Relaxed structures: Pnma Ca2Si(100) on P42/mnm SnO2(110)

2 cells of Ca2Si(100) on 4 of SnO2(110), with [010] along [1-12]; the film is strained by +3.9% and −4.2% in the plane and +0.1% along its normal. The learned potential PET-MAD placed the film on the substrate, for up to three pairs of terminations. DFT then relaxed up to 6 Å on each side of the interface, with the rest of the substrate held and the rest of the film rigid, and the same atoms of each slab alone.

The interface (48 Ca, 96 O, 24 Si and 48 Sn atoms), relaxed in r2SCAN+rVV10:
216
Lattice="6.4097 6.7203 0 -6.4097 6.7203 0 0 0 56" pbc="T T F"
O -0.001 0 6.55
O -3.206 6.721 6.55
O -0.001 6.721 6.55
O 3.204 6.721 6.55
O -1.602 2.111 7.723
O 1.602 2.111 7.723
O -1.603 4.6 7.721
O 1.602 4.6 7.721
Sn -4.808 6.716 7.715
Sn -1.603 6.716 7.715
Sn 1.602 6.716 7.715
Sn 4.807 6.716 7.715
O -1.602 8.831 7.723
O 1.602 8.831 7.723
O -1.603 11.32 7.721
O 1.602 11.32 7.721
Sn -0.001 3.356 7.986
Sn -3.206 10.076 7.986
Sn -0.001 10.076 7.986
Sn 3.204 10.076 7.986
O -3.203 6.716 9.163
O 0.001 6.716 9.163
O 3.206 6.716 9.163
O 0.001 13.437 9.163
O -0.001 3.359 9.979
O 3.204 3.359 9.979
O 0 10.08 9.979
O 3.204 10.08 9.979
Sn -3.205 6.718 11.21
Sn 0 6.718 11.21
Sn 3.205 6.718 11.21
Sn 0 13.438 11.21
Sn -1.603 3.358 11.299
Sn 1.602 3.358 11.299
O -4.807 5.403 11.257
O -1.602 5.403 11.257
O 1.602 5.403 11.257
O 4.807 5.403 11.257
O -4.807 8.033 11.256
O -1.602 8.033 11.256
O 1.602 8.033 11.256
O 4.807 8.033 11.256
Sn -1.603 10.078 11.299
Sn 1.602 10.078 11.299
O -3.205 3.36 12.556
O 0 3.36 12.556
O 3.205 3.36 12.556
O 0 10.08 12.556
O 0 0 13.303
O -3.205 6.72 13.303
O 0 6.72 13.303
O 3.205 6.72 13.303
O -1.602 2.054 14.609
O 1.602 2.054 14.609
Sn -3.205 3.36 14.609
Sn 0 3.36 14.609
Sn 3.205 3.36 14.609
O -1.602 4.666 14.609
O 1.602 4.666 14.609
Sn -4.807 6.72 14.609
Sn -1.602 6.72 14.609
Sn 1.602 6.72 14.609
Sn 4.807 6.72 14.609
O -1.602 8.774 14.609
O 1.602 8.774 14.609
Sn 0 10.08 14.609
O -1.602 11.386 14.609
O 1.602 11.386 14.609
O 0 0 15.916
O -3.205 6.72 15.916
O 0 6.72 15.916
O 3.205 6.72 15.916
O -3.205 3.36 16.664
O 0 3.36 16.664
O 3.205 3.36 16.664
O 0 10.08 16.664
Sn 0 0 17.97
Sn -1.602 3.36 17.97
Sn 1.602 3.36 17.97
O -4.807 5.414 17.97
O -1.602 5.414 17.97
O 1.602 5.414 17.97
O 4.807 5.414 17.97
Sn -3.205 6.72 17.97
Sn 0 6.72 17.97
Sn 3.205 6.72 17.97
O -4.807 8.026 17.97
O -1.602 8.026 17.97
O 1.602 8.026 17.97
O 4.807 8.026 17.97
Sn -1.602 10.08 17.97
Sn 1.602 10.08 17.97
O -3.205 3.36 19.276
O 0 3.36 19.276
O 3.205 3.36 19.276
O 0 10.08 19.276
O 0 0 20.024
O -3.205 6.72 20.024
O 0 6.72 20.024
O 3.205 6.72 20.024
O 1.612 2.069 21.334
Sn -3.202 3.358 21.301
Sn 3.199 3.361 21.334
O 1.6 4.676 21.34
Sn -4.865 6.721 21.336
Sn -1.602 6.714 21.314
Sn 1.602 6.719 21.307
Sn 4.862 6.712 21.347
Sn -0.004 10.08 21.32
O -1.611 11.364 21.336
O 1.608 11.367 21.338
O -1.601 2.067 21.366
Sn 0.013 3.354 21.352
O -1.592 4.667 21.37
O -1.606 8.761 21.373
O 1.599 8.764 21.355
O 0.002 0.004 22.64
O -3.253 6.742 22.593
O 3.235 6.668 22.611
O 0.01 6.699 22.675
O 3.174 3.413 23.423
O -0.021 10.066 23.386
O 3.207 10.065 23.353
O 0.082 3.39 23.452
Sn -1.586 3.427 24.631
O -1.784 5.426 24.618
Sn -3.334 6.706 24.557
Sn 3.312 6.715 24.581
O 1.763 7.984 24.637
Sn 1.599 9.993 24.633
Sn -0.018 6.71 24.738
Sn -1.622 10.168 24.703
O -1.779 8.037 24.804
Sn 1.67 3.293 24.88
O 4.893 5.497 24.932
O -4.89 7.955 24.997
O -4.827 5.389 25.148
O 1.864 5.37 25.126
O 4.782 8.066 25.175
Sn 6.375 6.743 25.775
O 0.018 9.973 26.017
O 3.189 10.09 25.989
O -0.056 3.486 26.097
O -3.077 9.912 26.144
Ca -1.205 8.345 27.118
Ca 0.81 5.242 27.384
Ca 1.836 11.223 27.407
Ca -1.886 2.469 27.517
Si 6.162 6.804 28.481
Si -1.967 5.393 28.854
Si 1.274 8.696 29.043
Ca -3.903 7.611 29.417
Si 2.555 3.988 29.486
Ca -0.864 10.757 29.569
Ca 3.19 6.824 30.231
Ca -0.141 3.446 30.456
Ca -0.607 7.237 30.775
Ca 2.57 10.729 30.852
Ca -6.322 6.642 31.778
Ca -3.094 9.91 32.084
Si -1.887 2.034 32.551
Si 1.318 5.395 32.551
Si -3.522 7.038 32.577
Si -0.256 10.482 32.595
Ca -1.488 4.907 33.262
Ca 1.716 8.267 33.262
Ca 1.016 2.24 34.279
Ca 4.221 5.6 34.279
Ca -4.686 4.916 34.586
Ca -1.481 8.277 34.586
Ca 1.024 5.608 35.605
Ca 4.229 8.968 35.605
Si 3.028 3.434 36.348
Si -1.778 5.11 36.315
Si 6.233 6.794 36.348
Si 1.427 8.47 36.315
Ca -3.782 7.285 37.058
Ca -0.577 10.645 37.058
Ca 0.123 3.234 38.079
Ca 3.328 6.594 38.079
Ca -0.588 7.276 38.386
Ca 2.617 10.636 38.386
Ca -3.09 9.946 39.401
Ca 0.115 13.306 39.401
Si -1.887 2.034 40.149
Si 1.318 5.395 40.149
Si -3.491 7.077 40.116
Si -0.286 10.438 40.116
Ca -1.488 4.907 40.861
Ca 1.716 8.267 40.861
Ca 1.016 2.24 41.878
Ca 4.221 5.6 41.878
Ca -4.686 4.916 42.184
Ca -1.481 8.277 42.184
Ca 1.024 5.608 43.204
Ca 4.229 8.968 43.204
Si 3.028 3.434 43.947
Si -1.778 5.11 43.913
Si 6.233 6.794 43.947
Si 1.427 8.47 43.913
Ca -3.767 7.275 44.62
Ca -0.562 10.635 44.62
Ca 0.136 3.224 45.689
Ca 3.341 6.585 45.689
Ca -0.59 7.243 46.047
Ca 2.615 10.604 46.047
Ca -6.148 6.48 46.927
Ca -2.943 9.84 46.927
Si -3.41 7.066 47.621
Si -0.206 10.427 47.621
Si 1.369 5.24 47.974
Si 4.573 8.6 47.974
Ca -1.612 4.956 48.65
Ca 1.592 8.316 48.65
Ca 0.969 2.32 49.119
Ca 4.174 5.68 49.119

The strained slab of Pnma Ca2Si(100) alone (48 Ca and 24 Si atoms), relaxed in r2SCAN+rVV10:
72
Lattice="6.4097 6.7203 0 -6.4097 6.7203 0 0 0 35.84" pbc="T T F"
Ca -1.532 8.226 7.009
Ca 1.672 11.585 7.009
Ca 1.062 5.59 7.445
Ca 4.269 8.95 7.45
Si -1.932 5.31 8.163
Si 1.273 8.669 8.163
Si 2.85 3.495 8.542
Si 6.056 6.851 8.54
Ca -4.023 7.44 9.19
Ca -0.817 10.797 9.192
Ca 0.018 3.326 10.063
Ca 3.221 6.68 10.06
Ca -0.691 7.332 10.46
Ca 2.514 10.695 10.461
Ca -3.21 10.009 11.512
Ca -0.006 13.37 11.51
Si -1.989 2.097 12.224
Si 1.216 5.457 12.224
Si -3.564 7.095 12.216
Si -0.359 10.456 12.217
Ca -1.59 4.97 12.935
Ca 1.614 8.33 12.935
Ca 0.914 2.302 13.953
Ca 4.119 5.662 13.953
Ca -1.583 8.339 14.259
Ca 1.622 11.699 14.259
Ca 0.922 5.67 15.279
Ca 4.127 9.031 15.279
Si 2.926 3.496 16.022
Si -1.88 5.172 15.989
Si 6.131 6.856 16.022
Si 1.325 8.533 15.989
Ca -3.884 7.348 16.731
Ca -0.679 10.708 16.731
Ca 0.021 3.297 17.753
Ca 3.226 6.657 17.753
Ca -0.69 7.339 18.06
Ca 2.515 10.699 18.06
Ca -3.192 10.009 19.075
Ca 0.013 13.369 19.075
Si -1.989 2.097 19.823
Si 1.216 5.457 19.823
Si -3.593 7.14 19.79
Si -0.388 10.5 19.79
Ca -1.59 4.97 20.534
Ca 1.614 8.33 20.534
Ca 0.914 2.302 21.551
Ca 4.119 5.662 21.551
Ca -1.583 8.339 21.858
Ca 1.622 11.699 21.858
Ca 0.922 5.67 22.878
Ca 4.127 9.031 22.878
Si 2.926 3.496 23.62
Si -1.88 5.172 23.587
Si 6.131 6.856 23.62
Si 1.325 8.533 23.587
Ca -3.869 7.338 24.294
Ca -0.665 10.698 24.294
Ca 0.034 3.287 25.363
Ca 3.239 6.647 25.363
Ca -0.692 7.306 25.721
Ca 2.513 10.666 25.721
Ca -3.045 9.903 26.6
Ca 0.16 13.263 26.6
Si -3.512 7.129 27.295
Si -0.308 10.489 27.295
Si 1.267 5.303 27.648
Si 4.471 8.663 27.648
Ca -1.714 5.019 28.323
Ca 1.49 8.379 28.323
Ca 0.867 2.382 28.792
Ca 4.072 5.743 28.792
